Relaxed structures from a DFT study of Mo at the Σ9 (114)[1-10] symmetric tilt grain boundary in bcc W

They can include metastable forms and reference structures, such as a clean host or a free molecule. Learned potentials proposed many of the starting structures, and made any amorphous part.

A periodic cell (MoW135), relaxed in r2SCAN with the first 16 atoms held:
136
Lattice="8.9633 0 0 0 9.507 0 0 0 26.0919" pbc="T T T"
W 3.361 2.418 0.053
W 7.843 2.418 0.053
W 1.12 7.172 0.053
W 5.602 7.172 0.053
W 1.12 4.507 0.353
W 5.602 4.507 0.353
W 3.361 9.26 0.353
W 7.843 9.26 0.353
W 1.12 1.887 1.449
W 5.602 1.887 1.449
W 3.361 6.64 1.449
W 7.843 6.64 1.449
W 1.12 1.801 24.786
W 5.602 1.801 24.786
W 3.361 6.554 24.786
W 7.843 6.554 24.786
W 3.36 4.042 2.118
W 7.842 4.042 2.118
W 1.12 8.796 2.118
W 5.601 8.796 2.118
W 3.36 1.35 2.864
W 7.842 1.35 2.864
W 1.119 6.103 2.863
W 5.601 6.103 2.863
W 1.119 3.482 3.605
W 5.601 3.482 3.605
W 3.36 8.235 3.605
W 7.842 8.235 3.605
W 1.119 0.822 4.368
W 5.601 0.822 4.368
W 3.36 5.575 4.368
W 7.842 5.575 4.368
W 3.36 2.946 5.095
W 7.842 2.946 5.095
W 1.12 7.7 5.095
W 5.601 7.7 5.095
W 3.361 0.307 5.845
W 7.842 0.307 5.845
W 1.12 5.061 5.844
W 5.601 5.061 5.844
W 1.12 2.42 6.599
W 5.601 2.42 6.599
W 3.361 7.174 6.598
W 7.842 7.173 6.597
W 3.36 4.529 7.346
W 7.842 4.529 7.346
W 1.121 9.283 7.347
W 5.6 9.283 7.347
W 3.36 1.898 8.081
W 7.842 1.897 8.081
W 1.119 6.651 8.079
W 5.602 6.651 8.079
W 1.121 4.019 8.821
W 5.601 4.019 8.821
W 3.361 8.774 8.824
W 7.842 8.773 8.821
W 1.123 1.357 9.591
W 5.598 1.357 9.591
W 3.36 6.111 9.588
W 7.842 6.109 9.587
W 1.117 8.242 10.349
W 5.604 8.242 10.349
W 3.36 3.495 10.355
W 7.842 3.491 10.352
Mo 3.36 0.782 11.022
W 7.842 0.782 11.021
W 1.121 5.537 11.02
W 5.6 5.537 11.02
W 1.118 2.957 11.74
W 5.604 2.957 11.74
W 3.361 7.71 11.736
W 7.843 7.706 11.74
W 3.362 2.324 13.086
W 7.843 2.338 13.096
W 1.124 7.092 13.095
W 5.6 7.092 13.096
W 1.107 0.25 13.421
W 5.619 0.25 13.421
W 3.363 4.992 13.398
W 7.845 5.006 13.413
W 1.125 2.864 14.491
W 5.601 2.864 14.491
W 3.363 7.619 14.49
W 7.844 7.617 14.494
W 3.363 0.71 15.159
W 7.845 0.711 15.162
W 1.123 5.464 15.159
W 5.603 5.464 15.159
W 3.363 3.402 15.906
W 7.845 3.404 15.907
W 1.123 8.156 15.909
W 5.604 8.156 15.909
W 3.363 6.025 16.649
W 1.123 1.272 16.651
W 5.603 1.272 16.651
W 7.845 6.025 16.651
W 1.122 3.931 17.412
W 5.603 3.931 17.412
W 3.363 8.685 17.412
W 7.844 8.684 17.413
W 3.363 1.806 18.138
W 7.844 1.806 18.139
W 1.122 6.56 18.138
W 5.603 6.56 18.138
W 3.362 4.446 18.888
W 7.844 4.447 18.888
W 1.121 9.2 18.889
W 5.603 9.2 18.89
W 1.121 2.334 19.643
W 5.602 2.334 19.643
W 3.361 7.087 19.643
W 7.843 7.087 19.643
W 3.362 0.224 20.391
W 7.843 0.224 20.391
W 1.121 4.978 20.391
W 5.603 4.978 20.391
W 3.361 2.855 21.126
W 7.843 2.855 21.126
W 1.121 7.609 21.126
W 5.602 7.609 21.126
W 1.121 0.735 21.866
W 5.603 0.735 21.866
W 3.362 5.488 21.866
W 7.844 5.488 21.866
W 1.121 3.397 22.633
W 5.602 3.397 22.633
W 3.362 8.15 22.634
W 7.843 8.15 22.633
W 3.361 1.262 23.398
W 7.843 1.262 23.398
W 1.12 6.016 23.398
W 5.602 6.016 23.399
W 3.362 3.973 24.069
W 7.843 3.973 24.069
W 1.121 8.727 24.069
W 5.603 8.727 24.07

A periodic cell (MoW135), relaxed in r2SCAN with the first 16 atoms held:
136
Lattice="8.9633 0 0 0 9.507 0 0 0 26.0919" pbc="T T T"
W 3.361 2.418 0.053
W 7.843 2.418 0.053
W 1.12 7.172 0.053
W 5.602 7.172 0.053
W 1.12 4.507 0.353
W 5.602 4.507 0.353
W 3.361 9.26 0.353
W 7.843 9.26 0.353
W 1.12 1.887 1.449
W 5.602 1.887 1.449
W 3.361 6.64 1.449
W 7.843 6.64 1.449
W 1.12 1.801 24.786
W 5.602 1.801 24.786
W 3.361 6.554 24.786
W 7.843 6.554 24.786
W 3.36 4.042 2.119
W 7.842 4.042 2.119
W 1.12 8.795 2.119
W 5.601 8.795 2.119
W 3.36 1.349 2.864
W 7.842 1.349 2.864
W 1.119 6.103 2.864
W 5.601 6.103 2.864
W 1.119 3.481 3.606
W 5.601 3.481 3.606
W 3.36 8.235 3.606
W 7.842 8.235 3.606
W 1.12 0.821 4.368
W 5.601 0.821 4.368
W 3.36 5.574 4.368
W 7.842 5.574 4.368
W 3.36 2.945 5.096
W 7.842 2.946 5.096
W 1.119 7.699 5.096
W 5.601 7.699 5.096
W 3.361 0.307 5.846
W 7.842 0.307 5.846
W 1.12 5.06 5.845
W 5.601 5.06 5.845
W 1.12 2.419 6.599
W 5.602 2.419 6.599
W 3.361 7.172 6.599
W 7.842 7.172 6.599
W 3.36 4.528 7.347
W 7.842 4.528 7.347
W 1.12 9.282 7.347
W 5.601 9.282 7.347
W 3.36 1.897 8.083
W 7.842 1.897 8.083
W 1.12 6.65 8.082
W 5.601 6.65 8.082
W 1.12 4.018 8.822
W 5.602 4.018 8.823
W 3.361 8.772 8.823
W 7.843 8.772 8.823
W 1.12 1.356 9.591
W 5.601 1.356 9.59
W 3.361 6.109 9.589
W 7.842 6.109 9.589
W 3.36 3.489 10.355
W 7.842 3.489 10.355
W 1.12 8.242 10.352
W 5.601 8.245 10.354
W 3.359 0.781 11.027
W 7.844 0.781 11.027
W 1.12 5.533 11.024
W 5.601 5.533 11.026
W 1.12 2.955 11.743
W 5.602 2.95 11.743
W 3.36 7.706 11.74
W 7.843 7.706 11.74
W 3.354 2.336 13.103
W 7.851 2.336 13.103
W 1.121 7.086 13.101
W 5.603 7.094 13.098
W 1.122 0.243 13.363
W 5.604 0.253 13.405
W 3.374 5.004 13.396
W 7.833 5.004 13.396
Mo 1.122 2.875 14.494
W 5.603 2.869 14.493
W 3.361 7.622 14.492
W 7.846 7.622 14.492
W 3.362 0.713 15.162
W 7.845 0.712 15.162
W 1.122 5.461 15.162
W 5.604 5.468 15.161
W 3.361 3.407 15.905
W 7.847 3.407 15.905
W 1.122 8.162 15.907
W 5.604 8.16 15.907
W 1.122 1.278 16.643
W 5.604 1.275 16.649
W 3.362 6.028 16.649
W 7.845 6.028 16.649
W 1.122 3.935 17.413
W 5.603 3.934 17.411
W 3.362 8.688 17.411
W 7.844 8.688 17.411
W 3.361 1.811 18.137
W 7.845 1.811 18.137
W 1.122 6.563 18.138
W 5.603 6.563 18.138
W 3.362 4.449 18.888
W 7.844 4.45 18.888
W 1.121 9.204 18.887
W 5.603 9.203 18.888
W 1.121 2.336 19.641
W 5.602 2.336 19.642
W 3.361 7.09 19.642
W 7.843 7.09 19.642
W 3.362 0.227 20.39
W 7.843 0.227 20.39
W 1.121 4.98 20.391
W 5.602 4.98 20.391
W 3.362 2.857 21.126
W 7.843 2.857 21.126
W 1.121 7.611 21.125
W 5.602 7.611 21.125
W 1.121 0.736 21.865
W 5.603 0.736 21.865
W 3.362 5.49 21.865
W 7.843 5.49 21.865
W 1.121 3.398 22.633
W 5.602 3.398 22.633
W 3.361 8.152 22.633
W 7.843 8.152 22.633
W 3.361 1.264 23.398
W 7.842 1.264 23.398
W 1.12 6.017 23.398
W 5.602 6.017 23.398
W 3.362 3.974 24.069
W 7.843 3.974 24.069
W 1.121 8.728 24.069
W 5.603 8.728 24.069

A periodic cell (MoW135), relaxed in r2SCAN with the first 16 atoms held:
136
Lattice="8.9633 0 0 0 9.507 0 0 0 26.0919" pbc="T T T"
W 3.361 2.418 0.053
W 7.843 2.418 0.053
W 1.12 7.172 0.053
W 5.602 7.172 0.053
W 1.12 4.507 0.353
W 5.602 4.507 0.353
W 3.361 9.26 0.353
W 7.843 9.26 0.353
W 1.12 1.887 1.449
W 5.602 1.887 1.449
W 3.361 6.64 1.449
W 7.843 6.64 1.449
W 1.12 1.801 24.786
W 5.602 1.801 24.786
W 3.361 6.554 24.786
W 7.843 6.554 24.786
W 3.36 4.042 2.118
W 7.842 4.042 2.118
W 1.12 8.796 2.119
W 5.601 8.796 2.119
W 3.36 1.35 2.864
W 7.842 1.35 2.864
W 1.119 6.103 2.863
W 5.601 6.103 2.864
W 1.119 3.482 3.606
W 5.601 3.482 3.605
W 3.36 8.235 3.605
W 7.842 8.235 3.605
W 1.12 0.821 4.368
W 5.601 0.822 4.368
W 3.361 5.575 4.368
W 7.842 5.575 4.368
W 3.36 2.946 5.095
W 7.842 2.946 5.095
W 1.12 7.7 5.095
W 5.601 7.7 5.095
W 3.361 0.308 5.845
W 7.842 0.308 5.845
W 1.12 5.061 5.844
W 5.601 5.061 5.845
W 1.12 2.42 6.599
W 5.602 2.42 6.598
W 3.36 7.173 6.598
W 7.843 7.173 6.598
W 3.36 4.529 7.346
W 7.842 4.529 7.346
W 1.12 9.284 7.348
W 5.601 9.283 7.346
W 3.36 1.898 8.082
W 7.843 1.898 8.082
W 1.12 6.651 8.081
W 5.601 6.651 8.081
W 1.12 4.019 8.821
W 5.602 4.019 8.822
W 3.361 8.772 8.822
W 7.843 8.772 8.822
W 1.12 1.36 9.595
W 5.601 1.356 9.587
W 3.36 6.109 9.589
W 7.843 6.109 9.588
W 3.359 3.49 10.355
W 7.843 3.49 10.355
W 1.12 8.245 10.354
W 5.601 8.243 10.352
W 3.362 0.779 11.021
W 7.84 0.779 11.021
W 1.12 5.53 11.023
W 5.601 5.534 11.024
Mo 1.12 2.958 11.741
W 5.602 2.952 11.74
W 3.361 7.705 11.74
W 7.842 7.705 11.74
W 3.356 2.336 13.093
W 7.849 2.336 13.094
W 1.121 7.089 13.096
W 5.603 7.092 13.097
W 1.122 0.25 13.396
W 5.604 0.252 13.406
W 3.368 5.001 13.401
W 7.839 5.002 13.401
W 1.122 2.869 14.491
W 5.603 2.869 14.491
W 3.362 7.623 14.492
W 7.845 7.623 14.492
W 3.362 0.715 15.16
W 7.845 0.715 15.159
W 1.122 5.466 15.16
W 5.603 5.468 15.161
W 3.362 3.406 15.906
W 7.845 3.406 15.906
W 1.122 8.159 15.908
W 5.604 8.161 15.907
W 1.122 1.275 16.648
W 5.604 1.275 16.649
W 3.363 6.028 16.649
W 7.844 6.028 16.649
W 1.122 3.934 17.412
W 5.603 3.934 17.412
W 3.362 8.687 17.412
W 7.844 8.687 17.412
W 3.362 1.809 18.138
W 7.844 1.809 18.138
W 1.122 6.562 18.138
W 5.603 6.562 18.138
W 3.362 4.449 18.888
W 7.844 4.449 18.888
W 1.121 9.203 18.888
W 5.603 9.203 18.888
W 1.121 2.336 19.642
W 5.602 2.336 19.642
W 3.361 7.089 19.642
W 7.843 7.089 19.642
W 3.361 0.226 20.391
W 7.843 0.226 20.391
W 1.121 4.98 20.391
W 5.602 4.98 20.391
W 3.361 2.857 21.126
W 7.843 2.857 21.125
W 1.121 7.611 21.126
W 5.602 7.611 21.126
W 1.121 0.736 21.866
W 5.603 0.736 21.866
W 3.362 5.489 21.866
W 7.843 5.489 21.866
W 1.121 3.398 22.633
W 5.602 3.398 22.633
W 3.361 8.151 22.633
W 7.843 8.151 22.633
W 3.361 1.264 23.398
W 7.842 1.263 23.398
W 1.12 6.017 23.398
W 5.602 6.017 23.398
W 3.362 3.974 24.069
W 7.843 3.974 24.069
W 1.121 8.727 24.069
W 5.603 8.727 24.069

A periodic cell (MoW135), relaxed in r2SCAN with the first 16 atoms held:
136
Lattice="8.9633 0 0 0 9.507 0 0 0 26.0919" pbc="T T T"
W 3.361 2.418 0.053
W 7.843 2.418 0.053
W 1.12 7.172 0.053
W 5.602 7.172 0.053
W 1.12 4.507 0.353
W 5.602 4.507 0.353
W 3.361 9.26 0.353
W 7.843 9.26 0.353
W 1.12 1.887 1.449
W 5.602 1.887 1.449
W 3.361 6.64 1.449
W 7.843 6.64 1.449
W 1.12 1.801 24.786
W 5.602 1.801 24.786
W 3.361 6.554 24.786
W 7.843 6.554 24.786
W 3.36 4.041 2.119
W 7.842 4.042 2.119
W 1.12 8.795 2.119
W 5.601 8.795 2.119
W 3.36 1.349 2.864
W 7.842 1.349 2.864
W 1.119 6.102 2.864
W 5.601 6.102 2.864
W 1.119 3.481 3.606
W 5.601 3.481 3.606
W 3.36 8.234 3.606
W 7.842 8.234 3.606
W 1.119 0.82 4.368
W 5.601 0.82 4.368
W 3.36 5.574 4.368
W 7.842 5.574 4.368
W 3.36 2.944 5.096
W 7.842 2.945 5.096
W 1.119 7.698 5.096
W 5.601 7.698 5.096
W 3.361 0.306 5.846
W 7.842 0.306 5.846
W 1.12 5.059 5.845
W 5.602 5.059 5.845
W 1.12 2.418 6.599
W 5.602 2.418 6.599
W 3.361 7.171 6.599
W 7.842 7.171 6.599
W 3.36 4.527 7.347
W 7.842 4.527 7.347
W 1.12 9.281 7.347
W 5.601 9.281 7.347
W 3.36 1.895 8.083
W 7.842 1.895 8.083
W 1.12 6.649 8.082
W 5.601 6.649 8.082
W 1.12 4.016 8.823
W 5.601 4.016 8.823
W 3.361 8.77 8.823
W 7.842 8.77 8.823
W 1.12 1.354 9.591
W 5.601 1.354 9.591
W 3.36 6.107 9.588
W 7.842 6.107 9.588
W 3.361 3.487 10.355
W 7.842 3.488 10.355
W 1.119 8.242 10.352
W 5.602 8.241 10.352
W 3.361 0.778 11.028
W 7.842 0.778 11.03
W 1.121 5.532 11.024
W 5.6 5.532 11.024
W 1.124 2.953 11.743
W 5.598 2.953 11.743
W 3.361 7.703 11.742
W 7.843 7.702 11.74
W 3.362 2.322 13.11
W 7.844 2.339 13.1
W 1.122 7.088 13.099
W 5.601 7.089 13.099
W 1.099 0.245 13.37
W 5.627 0.245 13.371
W 3.363 4.994 13.393
W 7.845 5.006 13.401
W 1.121 2.869 14.494
W 5.604 2.869 14.494
W 3.363 7.629 14.493
W 7.844 7.622 14.493
Mo 3.363 0.713 15.167
W 7.844 0.713 15.161
W 1.123 5.466 15.163
W 5.603 5.466 15.163
W 3.363 3.407 15.907
W 7.845 3.406 15.907
W 1.122 8.16 15.907
W 5.604 8.16 15.907
W 1.124 1.273 16.646
W 5.602 1.273 16.646
W 3.363 6.028 16.648
W 7.845 6.027 16.65
W 1.123 3.932 17.412
W 5.603 3.932 17.412
W 3.363 8.687 17.41
W 7.844 8.686 17.411
W 3.363 1.809 18.139
W 7.844 1.808 18.137
W 1.122 6.562 18.139
W 5.603 6.562 18.139
W 3.362 4.448 18.888
W 7.844 4.448 18.888
W 1.122 9.202 18.887
W 5.602 9.202 18.887
W 1.12 2.334 19.641
W 5.603 2.334 19.641
W 3.361 7.089 19.641
W 7.843 7.089 19.642
W 3.362 0.225 20.391
W 7.843 0.225 20.39
W 1.121 4.979 20.391
W 5.603 4.979 20.391
W 3.362 2.857 21.126
W 7.843 2.856 21.126
W 1.121 7.61 21.125
W 5.603 7.61 21.125
W 1.121 0.735 21.866
W 5.603 0.735 21.866
W 3.362 5.489 21.866
W 7.844 5.489 21.866
W 1.121 3.397 22.632
W 5.603 3.397 22.632
W 3.361 8.15 22.633
W 7.843 8.151 22.633
W 3.361 1.263 23.398
W 7.843 1.263 23.398
W 1.12 6.016 23.398
W 5.602 6.016 23.398
W 3.362 3.974 24.069
W 7.844 3.974 24.069
W 1.121 8.727 24.069
W 5.603 8.727 24.069

A periodic cell (MoW135), relaxed in r2SCAN with the first 16 atoms held:
136
Lattice="8.9633 0 0 0 9.507 0 0 0 26.0919" pbc="T T T"
W 3.361 2.418 0.053
W 7.843 2.418 0.053
W 1.12 7.172 0.053
W 5.602 7.172 0.053
W 1.12 4.507 0.353
W 5.602 4.507 0.353
W 3.361 9.26 0.353
W 7.843 9.26 0.353
W 1.12 1.887 1.449
W 5.602 1.887 1.449
W 3.361 6.64 1.449
W 7.843 6.64 1.449
W 1.12 1.801 24.786
W 5.602 1.801 24.786
W 3.361 6.554 24.786
W 7.843 6.554 24.786
W 3.36 4.042 2.118
W 7.842 4.042 2.118
W 1.12 8.796 2.118
W 5.601 8.795 2.118
W 3.36 1.349 2.864
W 7.842 1.349 2.864
W 1.119 6.103 2.864
W 5.601 6.103 2.864
W 1.119 3.481 3.605
W 5.601 3.482 3.605
W 3.36 8.235 3.605
W 7.842 8.235 3.605
W 1.12 0.821 4.368
W 5.601 0.821 4.368
W 3.36 5.575 4.368
W 7.842 5.575 4.368
W 3.36 2.946 5.095
W 7.842 2.946 5.095
W 1.119 7.699 5.095
W 5.601 7.699 5.095
W 3.361 0.307 5.845
W 7.842 0.307 5.845
W 1.12 5.061 5.845
W 5.601 5.061 5.845
W 1.12 2.419 6.598
W 5.602 2.419 6.598
W 3.361 7.173 6.598
W 7.842 7.173 6.598
W 3.36 4.529 7.346
W 7.842 4.529 7.346
W 1.12 9.282 7.346
W 5.601 9.282 7.346
W 3.36 1.897 8.081
W 7.842 1.897 8.081
W 1.12 6.65 8.081
W 5.601 6.65 8.081
W 1.12 4.018 8.822
W 5.602 4.018 8.822
W 3.361 8.772 8.822
W 7.842 8.772 8.822
W 1.12 1.356 9.589
W 5.601 1.356 9.589
W 3.36 6.109 9.589
W 7.842 6.109 9.589
W 3.36 3.49 10.354
W 7.842 3.49 10.354
W 1.12 8.243 10.353
W 5.601 8.244 10.353
W 3.36 0.781 11.023
W 7.842 0.781 11.023
W 1.12 5.534 11.024
W 5.601 5.534 11.023
W 1.12 2.953 11.743
W 5.602 2.953 11.741
W 3.361 7.706 11.741
W 7.842 7.706 11.741
W 3.362 2.337 13.1
W 7.843 2.336 13.1
W 1.121 7.092 13.099
W 5.603 7.09 13.098
W 5.604 0.248 13.405
W 1.122 0.25 13.408
W 3.361 5.002 13.405
W 7.847 5.002 13.405
W 1.122 2.866 14.497
W 5.603 2.868 14.494
W 3.363 7.622 14.494
W 7.844 7.622 14.494
W 3.363 0.713 15.164
W 7.844 0.713 15.164
W 1.122 5.467 15.162
W 5.604 5.467 15.162
W 3.364 3.407 15.909
W 7.844 3.407 15.909
W 1.122 8.163 15.909
W 5.604 8.159 15.909
Mo 1.122 1.275 16.649
W 5.604 1.274 16.651
W 3.363 6.028 16.651
W 7.845 6.028 16.651
W 1.122 3.933 17.412
W 5.603 3.933 17.413
W 3.363 8.687 17.414
W 7.844 8.687 17.414
W 3.361 1.808 18.137
W 7.846 1.808 18.137
W 1.122 6.562 18.139
W 5.603 6.561 18.14
W 3.361 4.448 18.889
W 7.844 4.448 18.889
W 1.121 9.203 18.887
W 5.603 9.202 18.889
W 1.121 2.336 19.643
W 5.602 2.335 19.642
W 3.361 7.088 19.644
W 7.843 7.089 19.643
W 3.361 0.226 20.391
W 7.844 0.226 20.391
W 1.121 4.979 20.391
W 5.602 4.979 20.392
W 3.361 2.857 21.126
W 7.843 2.857 21.126
W 1.121 7.611 21.125
W 5.602 7.61 21.126
W 1.121 0.736 21.866
W 5.603 0.736 21.866
W 3.362 5.489 21.866
W 7.843 5.489 21.866
W 1.121 3.398 22.633
W 5.602 3.398 22.633
W 3.362 8.151 22.633
W 7.843 8.151 22.633
W 3.361 1.263 23.399
W 7.842 1.263 23.398
W 1.12 6.017 23.398
W 5.602 6.017 23.398
W 3.362 3.974 24.069
W 7.843 3.974 24.069
W 1.121 8.727 24.069
W 5.603 8.727 24.07

A periodic cell (MoW135), relaxed in r2SCAN with the first 16 atoms held:
136
Lattice="8.9633 0 0 0 9.507 0 0 0 26.0919" pbc="T T T"
W 3.361 2.418 0.053
W 7.843 2.418 0.053
W 1.12 7.172 0.053
W 5.602 7.172 0.053
W 1.12 4.507 0.353
W 5.602 4.507 0.353
W 3.361 9.26 0.353
W 7.843 9.26 0.353
W 1.12 1.887 1.449
W 5.602 1.887 1.449
W 3.361 6.64 1.449
W 7.843 6.64 1.449
W 1.12 1.801 24.786
W 5.602 1.801 24.786
W 3.361 6.554 24.786
W 7.843 6.554 24.786
W 3.36 4.042 2.119
W 7.842 4.042 2.119
W 1.12 8.796 2.119
W 5.601 8.796 2.119
W 3.36 1.35 2.864
W 7.842 1.35 2.864
W 1.119 6.103 2.864
W 5.601 6.103 2.864
W 1.119 3.482 3.606
W 5.601 3.482 3.606
W 3.36 8.235 3.606
W 7.842 8.235 3.606
W 1.12 0.822 4.369
W 5.601 0.822 4.368
W 3.36 5.575 4.368
W 7.842 5.575 4.368
W 3.36 2.946 5.096
W 7.842 2.946 5.096
W 1.12 7.7 5.096
W 5.601 7.7 5.096
W 3.361 0.307 5.846
W 7.842 0.307 5.846
W 1.12 5.061 5.845
W 5.602 5.061 5.845
W 1.12 2.42 6.599
W 5.602 2.42 6.599
W 3.361 7.174 6.599
W 7.842 7.174 6.599
W 3.36 4.53 7.346
W 7.842 4.529 7.347
W 1.12 9.283 7.348
W 5.601 9.283 7.348
W 3.36 1.898 8.083
W 7.842 1.897 8.082
W 1.12 6.652 8.081
W 5.601 6.652 8.081
W 1.12 4.019 8.822
W 5.602 4.019 8.822
W 3.361 8.774 8.825
W 7.842 8.772 8.822
W 1.121 1.357 9.592
W 5.6 1.357 9.592
W 3.36 6.111 9.589
W 7.842 6.109 9.588
W 3.36 3.492 10.351
W 7.842 3.49 10.354
W 1.119 8.243 10.354
W 5.602 8.243 10.354
W 3.36 0.788 11.03
W 7.842 0.78 11.025
W 1.121 5.534 11.023
W 5.6 5.534 11.023
W 1.122 2.955 11.742
W 5.599 2.955 11.743
W 3.361 7.709 11.742
W 7.843 7.704 11.741
Mo 3.362 2.338 13.097
W 7.843 2.339 13.097
W 1.122 7.088 13.098
W 5.602 7.088 13.098
W 1.112 0.246 13.405
W 5.614 0.246 13.404
W 3.363 4.999 13.395
W 7.845 5.005 13.408
W 1.125 2.866 14.489
W 5.6 2.866 14.49
W 3.363 7.622 14.492
W 7.844 7.618 14.494
W 3.363 0.715 15.15
W 7.844 0.711 15.16
W 1.123 5.464 15.161
W 5.602 5.464 15.161
W 3.363 3.406 15.908
W 7.845 3.404 15.906
W 1.123 8.159 15.907
W 5.604 8.159 15.907
W 1.123 1.274 16.647
W 5.602 1.274 16.648
W 3.363 6.027 16.649
W 7.845 6.026 16.65
W 1.122 3.932 17.411
W 5.603 3.932 17.411
W 3.362 8.688 17.409
W 7.844 8.685 17.412
W 3.363 1.808 18.136
W 7.844 1.807 18.137
W 1.122 6.562 18.138
W 5.603 6.561 18.138
W 3.362 4.448 18.889
W 7.844 4.448 18.888
W 1.121 9.202 18.888
W 5.603 9.202 18.888
W 1.12 2.335 19.642
W 5.602 2.335 19.642
W 3.361 7.088 19.642
W 7.843 7.088 19.642
W 3.361 0.225 20.39
W 7.843 0.225 20.39
W 1.121 4.979 20.39
W 5.603 4.979 20.39
W 3.361 2.856 21.125
W 7.843 2.856 21.125
W 1.121 7.61 21.125
W 5.602 7.61 21.125
W 1.121 0.735 21.865
W 5.603 0.735 21.865
W 3.362 5.489 21.866
W 7.844 5.489 21.866
W 1.121 3.397 22.633
W 5.602 3.397 22.633
W 3.361 8.151 22.633
W 7.843 8.151 22.633
W 3.361 1.263 23.398
W 7.843 1.263 23.398
W 1.12 6.017 23.398
W 5.602 6.017 23.398
W 3.362 3.974 24.069
W 7.843 3.973 24.069
W 1.121 8.727 24.069
W 5.603 8.727 24.069

A periodic cell (MoW135), relaxed in r2SCAN with the first 16 atoms held:
136
Lattice="8.9633 0 0 0 9.507 0 0 0 26.0919" pbc="T T T"
W 3.361 2.418 0.053
W 7.843 2.418 0.053
W 1.12 7.172 0.053
W 5.602 7.172 0.053
W 1.12 4.507 0.353
W 5.602 4.507 0.353
W 3.361 9.26 0.353
W 7.843 9.26 0.353
W 1.12 1.887 1.449
W 5.602 1.887 1.449
W 3.361 6.64 1.449
W 7.843 6.64 1.449
W 1.12 1.801 24.786
W 5.602 1.801 24.786
W 3.361 6.554 24.786
W 7.843 6.554 24.786
W 3.36 4.042 2.118
W 7.842 4.042 2.118
W 1.12 8.796 2.118
W 5.601 8.796 2.118
W 3.36 1.349 2.863
W 7.842 1.349 2.863
W 1.119 6.103 2.863
W 5.601 6.103 2.863
W 1.119 3.482 3.605
W 5.601 3.482 3.605
W 3.36 8.235 3.605
W 7.842 8.235 3.605
W 1.12 0.821 4.367
W 5.601 0.821 4.367
W 3.36 5.575 4.367
W 7.842 5.575 4.367
W 3.36 2.946 5.094
W 7.842 2.946 5.094
W 1.12 7.7 5.094
W 5.601 7.7 5.094
W 3.361 0.307 5.844
W 7.842 0.307 5.844
W 1.12 5.061 5.844
W 5.602 5.061 5.844
W 1.12 2.42 6.597
W 5.602 2.42 6.597
W 3.361 7.173 6.597
W 7.842 7.173 6.597
W 3.36 4.529 7.345
W 7.842 4.529 7.345
W 1.12 9.283 7.346
W 5.601 9.282 7.345
W 3.36 1.898 8.079
W 7.842 1.898 8.079
W 1.12 6.651 8.08
W 5.601 6.65 8.079
W 1.12 4.019 8.821
W 5.602 4.019 8.82
W 3.361 8.773 8.821
W 7.842 8.773 8.821
W 1.12 1.357 9.588
W 5.601 1.357 9.588
W 3.36 6.11 9.587
W 7.842 6.11 9.587
W 3.36 3.49 10.352
W 7.843 3.49 10.352
W 1.12 8.243 10.351
W 5.601 8.242 10.35
W 3.364 0.783 11.02
W 7.839 0.783 11.02
W 1.12 5.538 11.026
W 5.601 5.535 11.02
W 1.12 2.955 11.74
W 5.602 2.955 11.739
W 3.364 7.706 11.739
W 7.84 7.706 11.739
W 3.365 2.34 13.098
W 7.841 2.34 13.098
W 1.121 7.103 13.098
W 5.603 7.089 13.098
Mo 1.122 0.238 13.41
W 5.604 0.248 13.398
W 3.358 5.004 13.403
W 7.85 5.004 13.403
W 1.122 2.87 14.494
W 5.604 2.87 14.493
W 3.366 7.62 14.495
W 7.841 7.62 14.495
W 3.365 0.714 15.164
W 7.842 0.714 15.164
W 1.122 5.469 15.158
W 5.604 5.466 15.164
W 3.362 3.406 15.909
W 7.846 3.406 15.909
W 1.122 8.16 15.909
W 5.604 8.159 15.91
W 5.604 1.274 16.649
W 1.122 1.276 16.651
W 3.362 6.028 16.651
W 7.845 6.028 16.651
W 1.122 3.934 17.413
W 5.603 3.934 17.413
W 3.363 8.688 17.413
W 7.844 8.688 17.413
W 3.363 1.809 18.14
W 7.845 1.809 18.14
W 1.122 6.562 18.14
W 5.603 6.562 18.14
W 3.362 4.449 18.89
W 7.844 4.449 18.89
W 1.121 9.202 18.889
W 5.603 9.202 18.89
W 1.121 2.336 19.644
W 5.602 2.336 19.643
W 3.361 7.089 19.644
W 7.843 7.089 19.644
W 3.362 0.226 20.392
W 7.843 0.226 20.392
W 1.121 4.98 20.392
W 5.603 4.979 20.392
W 3.362 2.857 21.127
W 7.843 2.857 21.127
W 1.121 7.611 21.127
W 5.602 7.611 21.127
W 1.121 0.736 21.866
W 5.603 0.736 21.866
W 3.362 5.489 21.867
W 7.844 5.489 21.867
W 1.121 3.398 22.634
W 5.602 3.398 22.634
W 3.361 8.151 22.634
W 7.843 8.151 22.634
W 3.361 1.263 23.399
W 7.843 1.263 23.399
W 1.12 6.017 23.398
W 5.602 6.017 23.399
W 3.362 3.974 24.07
W 7.844 3.974 24.07
W 1.121 8.727 24.07
W 5.603 8.728 24.07
